Relaxed structures from a DFT study of these cases:
- perovskite SrTiO3 with 1 Ti for Sr and 1 Sr vacancy in 8 formula units; lowest arrangement found, stress-free
- rutile TiO2; stress-free

They can include metastable forms, forms that only their symmetry keeps from distorting, and reference structures, such as a clean host or a free molecule. Many lattices were held, and may come from another functional. Learned potentials proposed many of the starting structures, and made any amorphous part.

A crystal, started in the perovskite structure (24 O, 6 Sr and 9 Ti atoms), loosely relaxed in PBEsol with the lattice free:
39
Lattice="7.6776 0.0002 -0.0393 0.0002 7.6878 0.0035 -0.0394 0.0035 7.9357" pbc="T T T"
O 5.656 2.167 -0.018
O 5.659 5.502 -0.024
Sr 3.835 0.004 0.084
Sr 0.174 3.845 0.057
Sr 0.1 7.686 0.161
O 5.792 7.658 1.59
O 0.04 1.978 1.741
O 2.002 3.832 1.794
O 0.037 5.668 1.757
Ti 1.887 1.941 2.046
Ti 5.764 1.981 1.995
Ti 1.9 5.744 2.05
Ti 5.781 5.85 1.994
O 1.987 7.675 1.962
O 3.927 1.838 2.163
O 3.931 5.808 2.177
O 5.81 3.806 2.394
Sr 3.701 3.844 3.824
O 6.168 1.366 3.903
O 1.851 2.077 3.878
O 1.851 5.603 3.879
O 6.165 6.313 3.919
Sr 3.703 7.688 3.882
Sr -0.017 3.853 4.047
Ti 7.134 0.006 4.767
O 5.525 3.839 5.524
O 1.298 7.685 5.508
O 3.798 1.623 5.764
O 3.795 6.06 5.765
O 1.916 3.842 5.943
Ti 1.875 1.948 5.987
O 7.555 2.069 5.964
O 7.559 5.607 5.97
Ti 1.876 5.742 5.992
Ti 5.613 2.071 6.146
Ti 5.615 5.615 6.149
O 5.973 7.686 6.198
O 1.939 1.699 7.776
O 1.937 5.985 7.783

A crystal, started in the perovskite structure (Sr2Ti3O8), loosely relaxed in PBEsol with the lattice free:
{"group": "Pmm2", "cell": {"a": 7.536, "b": 7.643, "c": 8.031}, "sites": [["O", "2e", 0.2323, 0, 0.2289], ["O", "2e", 0.2784, 0, 0.7884], ["O", "2f", 0.1863, 0.5, 0.7434], ["O", "2f", 0.2615, 0.5, 0.2831], ["O", "2g", 0, 0.2178, 0.7404], ["O", "2g", 0, 0.255, 0.2904], ["O", "2h", 0.5, 0.2492, 0.2243], ["O", "2h", 0.5, 0.304, 0.7713], ["O", "4i", 0.1869, 0.3103, 0.0043], ["O", "4i", 0.2735, 0.2304, 0.5128], ["Sr", "1a", 0, 0, 0.4802], ["Sr", "1a", 0, 0, 0.9833], ["Sr", "1b", 0, 0.5, 0.4842], ["Sr", "1c", 0.5, 0, 0.4359], ["Sr", "1d", 0.5, 0.5, 0.0089], ["Sr", "1d", 0.5, 0.5, 0.4923], ["Ti", "1b", 0, 0.5, 0.9043], ["Ti", "4i", 0.2419, 0.2566, 0.2237], ["Ti", "4i", 0.2586, 0.2373, 0.7376]]}

A crystal, started in the perovskite structure (24 O, 6 Sr and 9 Ti atoms), relaxed in PBEsol with the lattice free:
39
Lattice="7.6846 -0.0001 -0.0884 -0.0002 7.6771 0.0057 -0.0895 0.0057 7.9782" pbc="T T T"
Sr 3.875 3.844 -0.023
Ti 3.437 0.006 0.948
O 5.291 0.001 1.533
O 1.83 3.84 1.602
O 7.626 1.613 1.808
O 3.733 1.854 1.828
O 3.733 5.827 1.823
O 7.626 6.068 1.816
Ti 5.74 1.956 1.946
Ti 5.739 5.727 1.95
O 5.607 3.84 2.02
Ti 1.754 2.047 2.064
Ti 1.755 5.634 2.065
O 2.122 0.002 2.226
O 5.77 1.77 3.761
O 1.805 2.199 3.85
O 1.811 5.476 3.848
O 5.765 5.907 3.766
Sr 7.626 0.003 4.022
Sr 3.821 3.841 4.071
Sr 7.616 3.843 4.25
Sr 3.897 7.677 4.172
O 1.903 7.669 5.577
O 3.809 1.951 5.748
O 5.697 3.837 5.7
O 3.805 5.711 5.765
O 5.768 7.674 5.926
O 0.001 1.854 5.964
O 0.004 5.809 5.968
Ti 1.898 1.899 6.123
Ti 5.697 1.938 6.085
Ti 5.708 5.742 6.091
Ti 1.905 5.847 6.122
O 1.941 3.823 6.171
Sr 7.496 0.01 7.843
O 2.118 1.37 7.917
O 5.624 2.039 7.859
O 5.634 5.643 7.864
O 2.111 6.325 7.925

A crystal, started in the perovskite structure (24 O, 6 Sr and 9 Ti atoms), relaxed in r2SCAN+rVV10 with the lattice free:
39
Lattice="7.6948 0 -0.0843 0 7.6894 0.0053 -0.0854 0.0052 7.9764" pbc="T T T"
Sr 3.877 3.85 -0.03
Ti 3.452 0.006 0.938
O 5.303 0.001 1.544
O 1.826 3.846 1.609
O 7.64 1.618 1.813
O 3.744 1.862 1.842
O 3.745 5.831 1.838
O 7.64 6.075 1.821
Ti 5.753 1.961 1.947
O 5.639 3.846 2.025
Ti 5.752 5.733 1.95
Ti 1.759 2.049 2.06
Ti 1.76 5.644 2.06
O 2.129 0.002 2.21
O 5.781 1.779 3.765
O 1.808 2.191 3.849
O 1.813 5.496 3.847
O 5.777 5.91 3.77
Sr 7.642 0.003 4.017
Sr 3.828 3.846 4.055
Sr 7.617 3.849 4.227
Sr 3.899 7.69 4.164
O 1.903 7.68 5.59
O 5.703 3.843 5.711
O 3.813 1.958 5.755
O 3.809 5.716 5.769
O 5.768 7.686 5.929
O 0.001 1.856 5.97
O 0.003 5.82 5.975
Ti 1.901 1.906 6.121
Ti 5.707 1.941 6.087
Ti 5.719 5.75 6.093
Ti 1.91 5.853 6.119
O 1.937 3.828 6.17
Sr 7.516 0.009 7.84
O 2.131 1.383 7.922
O 5.629 2.037 7.863
O 5.637 5.658 7.868
O 2.126 6.323 7.929

A crystal, started in the perovskite structure (Sr2Ti3O8), relaxed in LDA with the lattice free:
{"group": "Pm", "cell": {"a": 7.641, "b": 7.619, "c": 7.814, "beta": 91.18}, "sites": [["O", "1a", 0.2414, 0, 0.2031], ["O", "1a", 0.2603, 0, 0.7765], ["O", "1a", 0.7335, 0, 0.2648], ["O", "1a", 0.749, 0, 0.7197], ["O", "1b", 0.2551, 0.5, 0.702], ["O", "1b", 0.2802, 0.5, 0.2857], ["O", "1b", 0.6906, 0.5, 0.199], ["O", "1b", 0.7584, 0.5, 0.7527], ["O", "2c", 0.0082, 0.2573, 0.7469], ["O", "2c", 0.2413, 0.2137, 0.4879], ["O", "2c", 0.2856, 0.3229, 0.9985], ["O", "2c", 0.4895, 0.2581, 0.2363], ["O", "2c", 0.5035, 0.2439, 0.7282], ["O", "2c", 0.7453, 0.2323, 0.9948], ["O", "2c", 0.7566, 0.271, 0.4838], ["O", "2c", 0.9955, 0.2911, 0.2392], ["Sr", "1a", 0.502, 0, 0.5117], ["Sr", "1a", 0.5057, 0, 0.9999], ["Sr", "1a", 0.9959, 0, 0.5374], ["Sr", "1b", 0.5136, 0.5, 0.5278], ["Sr", "1b", 0.9876, 0.5, 0.9921], ["Sr", "1b", 0.9992, 0.5, 0.5129], ["Ti", "1b", 0.4483, 0.5, 0.1227], ["Ti", "2c", 0.2316, 0.2348, 0.2587], ["Ti", "2c", 0.2556, 0.2556, 0.7665], ["Ti", "2c", 0.7493, 0.2459, 0.2505], ["Ti", "2c", 0.7518, 0.2476, 0.7669]]}
